Relaxed structures from a DFT study of these cases:
- (cyclopentadienyl)tris(dimethylamido)hafnium adsorbed on a full inhibitor layer of pivalic acid (bound by tBuCOOH → C5H9O2* + ½ H2; 3.8 per nm²) on bare Ru(0001)
- the reaction HfCp(NMe2)3 → C11H22HfN3* + H* (by C-H scission; HfCp(NMe2)3 = (cyclopentadienyl)tris(dimethylamido)hafnium) at a full inhibitor layer of pivalic acid (bound by tBuCOOH → C5H9O2* + ½ H2; 3.8 per nm²) on bare Ru(0001)
- the reaction [C5H9O2]* + HfCp(NMe2)3 → NMe2* + [C5H9O2]Hf(C5H5)(NMe2)2* (HfCp(NMe2)3 = (cyclopentadienyl)tris(dimethylamido)hafnium) at a full inhibitor layer of pivalic acid (bound by tBuCOOH → C5H9O2* + ½ H2; 3.8 per nm²) on bare Ru(0001)
- the reaction HfCp(NMe2)3 → Hf(C5H5)(NMe2)2* + NMe2* (HfCp(NMe2)3 = (cyclopentadienyl)tris(dimethylamido)hafnium) at a full inhibitor layer of pivalic acid (bound by tBuCOOH → C5H9O2* + ½ H2; 3.8 per nm²) on bare Ru(0001)
- (cyclopentadienyl)tris(dimethylamido)hafnium adsorbed on a full inhibitor layer of pivalic acid (bound by tBuCOOH → C5H9O2* + ½ H2; 3.8 per nm²), less one molecule per cell, on bare Ru(0001)
- the reaction HfCp(NMe2)3 → C11H22HfN3* + H* (by C-H scission; HfCp(NMe2)3 = (cyclopentadienyl)tris(dimethylamido)hafnium) at a full inhibitor layer of pivalic acid (bound by tBuCOOH → C5H9O2* + ½ H2; 3.8 per nm²), less one molecule per cell, on bare Ru(0001)
- the reaction HfCp(NMe2)3 → Hf(C5H5)(NMe2)2* + NMe2* (HfCp(NMe2)3 = (cyclopentadienyl)tris(dimethylamido)hafnium) at a full inhibitor layer of pivalic acid (bound by tBuCOOH → C5H9O2* + ½ H2; 3.8 per nm²), less one molecule per cell, on bare Ru(0001)
- the reaction [C5H9O2]* + HfCp(NMe2)3 → NMe2* + [C5H9O2]Hf(C5H5)(NMe2)2* (HfCp(NMe2)3 = (cyclopentadienyl)tris(dimethylamido)hafnium) at a full inhibitor layer of pivalic acid (bound by tBuCOOH → C5H9O2* + ½ H2; 3.8 per nm²), less one molecule per cell, on bare Ru(0001)

They can include metastable forms and reference structures, such as a clean host or a free molecule. Learned potentials proposed many of the starting structures, and made any amorphous part.

A slab (C36H68HfN3O10Ru100), relaxed in r2SCAN+rVV10 with the first 50 atoms held:
218
Lattice="13.485 0 0 -6.7425 11.6784 0 0 0 30" pbc="T T F"
Ru 0 1.557 6
Ru 2.697 1.557 6
Ru 5.394 1.557 6
Ru 8.091 1.557 6
Ru 10.788 1.557 6
Ru -1.349 3.893 6
Ru 1.348 3.893 6
Ru 4.045 3.893 6
Ru 6.742 3.893 6
Ru 9.439 3.893 6
Ru -2.697 6.229 6
Ru 0 6.229 6
Ru 2.697 6.229 6
Ru 5.394 6.229 6
Ru 8.091 6.229 6
Ru -4.046 8.564 6
Ru -1.349 8.564 6
Ru 1.348 8.564 6
Ru 4.045 8.564 6
Ru 6.742 8.564 6
Ru -5.394 10.9 6
Ru -2.697 10.9 6
Ru 0 10.9 6
Ru 2.697 10.9 6
Ru 5.394 10.9 6
Ru 1.348 0.779 8.126
Ru 4.045 0.779 8.126
Ru 6.742 0.779 8.126
Ru 9.439 0.779 8.126
Ru 12.136 0.779 8.126
Ru 0 3.114 8.126
Ru 2.697 3.114 8.126
Ru 5.394 3.114 8.126
Ru 8.091 3.114 8.126
Ru 10.788 3.114 8.126
Ru -1.349 5.45 8.126
Ru 1.348 5.45 8.126
Ru 4.045 5.45 8.126
Ru 6.742 5.45 8.126
Ru 9.439 5.45 8.126
Ru -2.697 7.786 8.126
Ru 0 7.786 8.126
Ru 2.697 7.786 8.126
Ru 5.394 7.786 8.126
Ru 8.091 7.786 8.126
Ru -4.046 10.121 8.126
Ru -1.349 10.121 8.126
Ru 1.348 10.121 8.126
Ru 4.045 10.121 8.126
Ru 6.742 10.121 8.126
Ru 5.399 1.557 10.248
Ru 1.363 3.901 10.23
Ru 6.753 3.899 10.247
Ru 0.001 6.233 10.242
Ru 2.685 6.234 10.247
Ru 5.403 6.235 10.245
Ru 1.349 8.562 10.247
Ru 4.044 8.561 10.25
Ru 2.705 10.904 10.24
Ru -0.001 1.552 10.258
Ru 2.705 1.568 10.26
Ru 8.099 1.557 10.257
Ru 10.79 1.555 10.264
Ru -1.361 3.9 10.256
Ru 4.037 3.887 10.255
Ru 9.438 3.89 10.275
Ru -2.697 6.234 10.259
Ru 8.093 6.233 10.251
Ru -4.04 8.566 10.275
Ru -1.354 8.567 10.269
Ru 6.745 8.567 10.258
Ru -5.391 10.899 10.255
Ru -2.693 10.897 10.265
Ru -0.002 10.896 10.262
Ru 5.4 10.894 10.258
Ru 1.363 0.772 12.308
Ru 4.062 0.828 12.277
Ru 6.749 0.786 12.304
Ru 9.451 0.753 12.269
Ru 12.124 0.751 12.329
Ru -0.009 3.138 12.256
Ru 8.04 3.119 12.332
Ru 10.791 3.103 12.349
Ru 5.372 3.163 12.268
Ru 9.455 5.423 12.28
Ru -1.352 5.457 12.279
Ru 4.091 5.488 12.275
Ru 6.716 5.469 12.281
Ru 0.029 7.713 12.276
Ru 2.709 7.783 12.294
Ru 5.373 7.794 12.304
Ru 8.097 7.776 12.334
Ru -1.314 10.112 12.328
Ru 1.37 10.117 12.301
Ru 4.058 10.083 12.282
Ru 6.71 10.097 12.285
Ru -4.042 10.154 12.323
Ru 2.69 3.176 12.362
Ru 1.359 5.426 12.368
Ru -2.696 7.756 12.359
N 1.883 4.255 14.061
H 0.2 2.866 14.197
O 1.479 0.637 14.403
O 6.678 0.951 14.43
O 7.241 3.116 14.364
O 8.295 7.621 14.425
O -1.01 9.926 14.423
O 1.243 10.097 14.391
O -4.116 10.385 14.42
O 11.905 0.785 14.462
O 10.887 2.785 14.463
O -2.945 7.552 14.508
H 3.54 5.47 14.594
H 4.015 2.331 14.792
C 0.786 3.618 14.784
C 6.659 2.123 14.895
C 0.133 9.839 14.934
C 11.263 1.716 15.023
C -4.093 7.377 15.005
C -4.802 11.287 14.972
C 2.724 4.901 15.06
H 8.321 5.01 15.132
H 0.083 4.358 15.191
H 10.082 4.854 15.248
H 1.196 7.508 15.257
H -0.554 7.335 15.432
H 4.405 0.777 15.54
H 1.184 2.99 15.592
H 5.459 4.46 15.646
H 6.264 10.604 15.559
C 4.375 1.856 15.714
H 3.157 4.161 15.739
H 2.121 5.599 15.656
H 7.321 9.191 15.68
H 8.863 0.843 15.809
C 9.18 5.145 15.792
C 0.354 7.678 15.936
H 8.944 2.585 16.041
C 5.768 2.36 16.123
C 7.011 10.108 16.18
C 9.265 6.581 16.315
C 0.245 9.164 16.298
C 9.281 1.634 16.44
H 7.116 6.834 16.42
C -5.259 11.029 16.405
H 4.109 11.053 16.38
H 0.352 1.187 16.518
C 10.802 1.538 16.478
H 3.663 2.072 16.515
C 5.754 3.837 16.492
H 9.063 4.469 16.643
H 4.63 8.06 16.639
H -1.865 9.18 16.572
H 2.426 9.195 16.587
H -2.088 6.532 16.702
H -3.871 9.412 16.698
H 6.745 4.162 16.811
H 3.192 7.044 16.803
H 0.497 7.057 16.835
H 11.177 3.636 16.902
H 6.543 0.544 17.016
C 1.515 9.631 16.999
H 1.645 10.715 16.962
C 11.147 0.175 17.062
C 1.087 0.643 17.106
H 4.771 6.354 17.136
C 7.983 6.894 17.079
H 6.554 9.852 17.141
C -3.02 6.688 17.246
C 4.177 7.267 17.25
C -0.979 9.41 17.154
C -4.193 10.312 17.214
H 12.203 0.07 17.267
H 1.957 1.287 17.251
C 6.211 1.532 17.333
C 11.386 2.661 17.342
H 5.056 3.998 17.32
H -1.017 2.554 17.449
H -3.321 10.953 17.363
H 8.904 1.506 17.456
H 8.01 7.886 17.53
H -1.043 10.447 17.486
H 2.04 3.932 17.735
H -2.979 7.656 17.746
H 7.017 2.019 17.88
H -0.233 4.911 17.928
H 7.866 6.158 17.882
H 10.605 0.049 18.007
H 5.364 1.409 18.015
H -3.103 5.914 18.016
H -0.963 8.764 18.041
H 0.669 0.422 18.092
H 1.399 9.47 18.096
H -4.59 10.038 18.197
H 10.944 2.628 18.343
H 3.401 4.786 18.483
C 2.348 4.53 18.602
N 1.543 5.728 18.721
N 4.042 7.659 18.653
C 0.132 5.404 18.839
H 5.849 8.727 18.788
H -0.478 6.305 18.971
Hf 2.09 7.645 19.005
H 5.959 7.022 19.222
C 5.315 7.908 19.283
H 2.246 3.895 19.494
H -0.064 4.732 19.687
H 1.037 10.535 20.082
H 5.18 8.167 20.332
H -0.576 8.439 20.52
C 1.339 9.584 20.496
C 0.484 8.473 20.725
H 3.519 9.853 20.814
C 2.641 9.23 20.895
C 1.262 7.43 21.277
C 2.608 7.885 21.355
H 0.905 6.453 21.563
H 3.443 7.321 21.741

A slab (C36H68HfN3O10Ru100), relaxed in r2SCAN+rVV10 with the first 50 atoms held:
218
Lattice="13.485 0 0 -6.7425 11.6784 0 0 0 30" pbc="T T F"
Ru 0 1.557 6
Ru 2.697 1.557 6
Ru 5.394 1.557 6
Ru 8.091 1.557 6
Ru 10.788 1.557 6
Ru -1.349 3.893 6
Ru 1.348 3.893 6
Ru 4.045 3.893 6
Ru 6.742 3.893 6
Ru 9.439 3.893 6
Ru -2.697 6.229 6
Ru 0 6.229 6
Ru 2.697 6.229 6
Ru 5.394 6.229 6
Ru 8.091 6.229 6
Ru -4.046 8.564 6
Ru -1.349 8.564 6
Ru 1.348 8.564 6
Ru 4.045 8.564 6
Ru 6.742 8.564 6
Ru -5.394 10.9 6
Ru -2.697 10.9 6
Ru 0 10.9 6
Ru 2.697 10.9 6
Ru 5.394 10.9 6
Ru 1.348 0.779 8.126
Ru 4.045 0.779 8.126
Ru 6.742 0.779 8.126
Ru 9.439 0.779 8.126
Ru 12.136 0.779 8.126
Ru 0 3.114 8.126
Ru 2.697 3.114 8.126
Ru 5.394 3.114 8.126
Ru 8.091 3.114 8.126
Ru 10.788 3.114 8.126
Ru -1.349 5.45 8.126
Ru 1.348 5.45 8.126
Ru 4.045 5.45 8.126
Ru 6.742 5.45 8.126
Ru 9.439 5.45 8.126
Ru -2.697 7.786 8.126
Ru 0 7.786 8.126
Ru 2.697 7.786 8.126
Ru 5.394 7.786 8.126
Ru 8.091 7.786 8.126
Ru -4.046 10.121 8.126
Ru -1.349 10.121 8.126
Ru 1.348 10.121 8.126
Ru 4.045 10.121 8.126
Ru 6.742 10.121 8.126
Ru 8.09 1.552 10.248
Ru 1.363 3.895 10.239
Ru 6.742 3.897 10.249
Ru 0.001 6.232 10.243
Ru 2.687 6.237 10.246
Ru 5.402 6.233 10.236
Ru 8.09 6.232 10.25
Ru 4.04 8.561 10.248
Ru 2.7 10.903 10.241
Ru -0.005 1.554 10.259
Ru 2.706 1.563 10.259
Ru 5.398 1.559 10.267
Ru 10.788 1.553 10.259
Ru -1.354 3.901 10.254
Ru 4.04 3.888 10.255
Ru 9.443 3.889 10.259
Ru -2.693 6.234 10.25
Ru -4.042 8.566 10.275
Ru -1.357 8.57 10.277
Ru 1.347 8.568 10.254
Ru 6.741 8.568 10.253
Ru -5.39 10.9 10.254
Ru -2.691 10.893 10.273
Ru -0.003 10.902 10.279
Ru 5.398 10.894 10.255
Ru 12.11 0.75 12.317
Ru 1.347 0.772 12.313
Ru 4.04 0.809 12.276
Ru 6.728 0.81 12.349
Ru 9.421 0.78 12.267
Ru -0.005 3.138 12.263
Ru 5.417 3.137 12.324
Ru 8.109 3.135 12.272
Ru 10.795 3.105 12.346
Ru 9.45 5.403 12.266
Ru -1.352 5.451 12.275
Ru 4.085 5.5 12.268
Ru 6.753 5.453 12.278
Ru 0.023 7.717 12.279
Ru 2.709 7.789 12.292
Ru 5.369 7.798 12.296
Ru 8.08 7.769 12.315
Ru -1.323 10.106 12.346
Ru 1.366 10.135 12.324
Ru 4.057 10.072 12.281
Ru 6.704 10.095 12.278
Ru -4.055 10.151 12.332
Ru 2.688 3.167 12.352
Ru 1.375 5.41 12.351
Ru -2.716 7.748 12.362
N 1.989 4.297 14.073
H 0.28 2.993 14.295
O 1.343 0.585 14.41
O 11.772 0.724 14.432
O 5.564 3.051 14.424
O 8.186 7.557 14.403
O 1.205 10.094 14.436
O -4.225 10.348 14.436
O 6.407 0.969 14.467
O 11.02 2.836 14.461
H 3.842 5.286 14.471
O -3.062 7.446 14.507
O -1.031 9.823 14.475
H 0.671 7.117 14.697
C 0.914 3.705 14.868
C 0.126 9.678 14.94
C 11.201 1.702 14.988
C 5.877 1.973 15.008
C 2.895 5.011 14.967
C 9.27 7.271 14.988
C -4.956 11.224 14.974
H -1.039 7.292 15.15
H 9.808 4.685 15.209
H 8.051 4.917 15.172
H 0.247 4.466 15.293
H 2.435 5.941 15.329
H 8.83 2.551 15.498
C -0.018 7.335 15.528
H 6.076 10.516 15.476
H 8.65 0.802 15.581
H 7.128 9.094 15.587
H 1.324 3.077 15.671
H 3.479 2.556 15.769
H 3.171 4.397 15.835
C 8.947 5.023 15.792
H 2.431 8.868 15.817
H 3.623 0.82 15.968
C 9.05 1.675 16.105
C 0.272 8.716 16.136
C 6.81 10.001 16.1
H 3.747 11.028 16.203
C 9.11 6.463 16.287
H 0.118 6.557 16.288
C 10.552 1.508 16.363
C 3.908 1.781 16.399
H 6.986 6.787 16.371
C -5.475 10.927 16.382
H 0.043 1.021 16.467
C 5.434 1.885 16.472
C 1.72 8.694 16.63
H -1.152 11.44 16.563
H 5.461 4.035 16.703
H 8.843 4.37 16.661
H -2.25 6.284 16.678
H -4.026 9.351 16.678
H -1.716 9.12 16.817
C 10.751 0.11 16.942
H 10.983 3.569 16.9
H 1.922 7.645 16.928
H 4.956 7.62 16.881
C 7.84 6.826 17.045
H 6.325 9.728 17.043
C 0.78 0.51 17.083
C 5.926 0.616 17.147
H 8.541 1.773 17.066
H 7.011 0.566 17.223
C 5.832 3.153 17.228
C -3.166 6.54 17.209
H 3.582 6.555 17.179
C -4.418 10.213 17.218
H 1.596 1.203 17.282
C 11.076 2.574 17.332
H 6.915 3.248 17.313
C -0.725 8.984 17.25
H 5.029 11.613 17.269
H 3.493 1.851 17.408
H 1.941 9.475 17.386
H -3.581 10.876 17.449
H 7.89 7.82 17.488
H -1.358 2.398 17.574
C 4.491 6.972 17.632
H -3.055 7.536 17.638
H 10.091 -0.001 17.812
H 5.154 6.123 17.827
H 7.689 6.097 17.848
H -0.472 9.871 17.83
H 1.89 4.136 17.925
H -0.776 8.12 17.922
H 0.324 0.245 18.043
H -3.299 5.829 18.032
H 5.495 0.543 18.152
H 5.407 3.131 18.237
H -4.853 9.876 18.165
H 10.503 2.542 18.265
H -0.325 5.122 18.338
H 3.323 4.867 18.666
C 2.258 4.687 18.801
N 4.201 7.705 18.868
H 6.013 8.775 18.887
N 1.522 5.932 18.972
Hf 2.227 7.825 19.045
C 0.113 5.639 19.201
H 1.185 10.851 19.348
H -0.468 6.55 19.364
C 5.421 8.113 19.529
H 2.13 4.038 19.678
H 6.046 7.241 19.756
C 1.449 10.03 20
H -0.017 4.991 20.079
H -0.48 8.932 20.204
H 3.609 10.373 20.375
H 5.204 8.636 20.458
C 0.567 9.015 20.455
C 2.722 9.787 20.558
C 1.299 8.139 21.288
C 2.639 8.606 21.34
H 0.913 7.261 21.784
H 3.446 8.146 21.89

A slab (C25H45O10Ru100), relaxed in r2SCAN+rVV10 with the first 50 atoms held:
180
Lattice="13.485 0 0 -6.7425 11.6784 0 0 0 25" pbc="T T F"
Ru 0 1.557 6
Ru 2.697 1.557 6
Ru 5.394 1.557 6
Ru 8.091 1.557 6
Ru 10.788 1.557 6
Ru -1.349 3.893 6
Ru 1.348 3.893 6
Ru 4.045 3.893 6
Ru 6.742 3.893 6
Ru 9.439 3.893 6
Ru -2.697 6.229 6
Ru 0 6.229 6
Ru 2.697 6.229 6
Ru 5.394 6.229 6
Ru 8.091 6.229 6
Ru -4.046 8.564 6
Ru -1.349 8.564 6
Ru 1.348 8.564 6
Ru 4.045 8.564 6
Ru 6.742 8.564 6
Ru -5.394 10.9 6
Ru -2.697 10.9 6
Ru 0 10.9 6
Ru 2.697 10.9 6
Ru 5.394 10.9 6
Ru 1.348 0.779 8.126
Ru 4.045 0.779 8.126
Ru 6.742 0.779 8.126
Ru 9.439 0.779 8.126
Ru 12.136 0.779 8.126
Ru 0 3.114 8.126
Ru 2.697 3.114 8.126
Ru 5.394 3.114 8.126
Ru 8.091 3.114 8.126
Ru 10.788 3.114 8.126
Ru -1.349 5.45 8.126
Ru 1.348 5.45 8.126
Ru 4.045 5.45 8.126
Ru 6.742 5.45 8.126
Ru 9.439 5.45 8.126
Ru -2.697 7.786 8.126
Ru 0 7.786 8.126
Ru 2.697 7.786 8.126
Ru 5.394 7.786 8.126
Ru 8.091 7.786 8.126
Ru -4.046 10.121 8.126
Ru -1.349 10.121 8.126
Ru 1.348 10.121 8.126
Ru 4.045 10.121 8.126
Ru 6.742 10.121 8.126
Ru 4.033 3.901 10.246
Ru 6.742 3.898 10.24
Ru 5.39 6.229 10.232
Ru 8.089 6.234 10.247
Ru 6.736 8.567 10.25
Ru 2.699 10.901 10.244
Ru -0.005 1.559 10.257
Ru 2.697 1.56 10.255
Ru 5.398 1.561 10.261
Ru 8.087 1.55 10.253
Ru 10.79 1.556 10.263
Ru -1.347 3.894 10.261
Ru 1.353 3.889 10.256
Ru 9.446 3.89 10.26
Ru -2.694 6.234 10.254
Ru -0.002 6.226 10.255
Ru 2.699 6.232 10.256
Ru -4.04 8.567 10.273
Ru -1.357 8.566 10.272
Ru 1.347 8.567 10.256
Ru 4.038 8.561 10.254
Ru -5.391 10.901 10.257
Ru -2.693 10.893 10.266
Ru -0.001 10.901 10.282
Ru 5.398 10.895 10.257
Ru 1.348 0.787 12.327
Ru 4.041 0.81 12.272
Ru 9.418 0.776 12.27
Ru 12.113 0.762 12.316
Ru 2.698 3.132 12.294
Ru 8.103 3.133 12.269
Ru 10.805 3.103 12.341
Ru 0.039 3.157 12.288
Ru 5.414 3.156 12.293
Ru -1.32 5.437 12.294
Ru 1.36 5.439 12.306
Ru 9.443 5.409 12.267
Ru 4.024 5.471 12.294
Ru 6.743 5.463 12.269
Ru 0.011 7.723 12.282
Ru 2.706 7.764 12.301
Ru 5.365 7.786 12.295
Ru 8.08 7.775 12.304
Ru -1.319 10.094 12.346
Ru 1.357 10.128 12.329
Ru 4.057 10.082 12.282
Ru 6.702 10.091 12.281
Ru -4.051 10.152 12.33
Ru 6.712 0.814 12.356
Ru -2.719 7.744 12.364
O 5.803 3.213 14.331
O 1.359 0.566 14.397
O 11.751 0.74 14.397
O 10.933 2.824 14.426
O 8.177 7.602 14.362
O -1.025 9.788 14.42
O 1.204 10.036 14.398
O -4.185 10.349 14.413
O 6.257 1.023 14.456
O -3.077 7.404 14.469
C 0.118 9.678 14.949
C 11.148 1.697 14.965
C 5.862 2.111 14.96
H 9.63 4.662 15.044
H 7.877 4.999 15.047
C 9.247 7.257 14.951
C -4.917 11.217 14.972
H 1.175 7.268 15.112
H -0.598 7.157 15.239
H 8.734 0.618 15.373
H 8.667 2.379 15.546
H 6.106 10.588 15.516
H 3.275 1.847 15.58
H 7.122 9.137 15.594
H 3.747 3.544 15.718
C 8.791 5.019 15.65
C 0.318 7.429 15.774
C 8.994 1.457 16.026
C 6.837 10.047 16.119
C 3.822 2.565 16.196
C 9.046 6.423 16.22
C 10.502 1.469 16.329
C 0.254 8.894 16.254
H 3.899 10.983 16.269
H 4.916 0.033 16.406
C 5.296 2.156 16.374
H 6.921 6.86 16.379
H 2.42 9.06 16.368
C -5.41 10.931 16.384
H 0.25 1.131 16.516
H 8.659 4.326 16.481
H -2.313 6.128 16.563
H 0.426 6.765 16.636
H -1.872 8.966 16.597
H 5.949 4.201 16.713
H -4.036 9.281 16.661
H 10.729 3.577 16.823
C 10.861 0.128 16.948
C 5.396 0.789 17.027
H 8.449 1.328 16.964
C 7.805 6.827 17.016
C 1.542 9.251 16.987
C 0.938 0.533 17.113
C -3.211 6.398 17.119
H 6.368 9.772 17.067
H 11.909 0.083 17.222
H 6.438 0.491 17.156
H 3.344 2.617 17.176
C 5.997 3.231 17.209
C -0.951 9.069 17.166
C -4.374 10.166 17.195
H 1.815 1.14 17.332
C 10.881 2.604 17.282
H 1.55 10.304 17.272
H 7.043 2.982 17.39
H -3.502 10.786 17.405
H 7.925 7.796 17.495
H 11.931 2.525 17.574
H -3.049 7.367 17.588
H -0.943 10.043 17.653
H 7.64 6.082 17.798
H 10.122 5.662 17.913
H -0.926 8.304 17.946
H 1.618 8.648 17.895
H 3.525 11.669 17.856
H 4.917 0.804 18.009
H 0.462 0.278 18.063
H 10.273 2.542 18.189
H 5.496 3.311 18.177
H -4.808 9.86 18.151
